Relaxed crystal structures

Ti2Zn (P63/mmc), relaxed in PBEsol:
{"group": "P6_3/mmc", "cell": {"a": 4.456, "c": 5.421}, "sites": [["Ti", "2a", 0, 0, 0], ["Zn", "2c", "1/3", "2/3", 0.25], ["Ti", "2d", "1/3", "2/3", 0.75]]}

ScHfTi (P63/mmc), relaxed in PBEsol:
{"group": "P6_3/mmc", "cell": {"a": 4.766, "c": 6.089}, "sites": [["Sc", "2a", 0, 0, 0], ["Hf", "2c", "1/3", "2/3", 0.25], ["Ti", "2d", "1/3", "2/3", 0.75]]}

Ti2V (P63/mmc), relaxed in PBEsol:
{"group": "P6_3/mmc", "cell": {"a": 4.45, "c": 5.369}, "sites": [["Ti", "2a", 0, 0, 0], ["V", "2c", "1/3", "2/3", 0.25], ["Ti", "2d", "1/3", "2/3", 0.75]]}
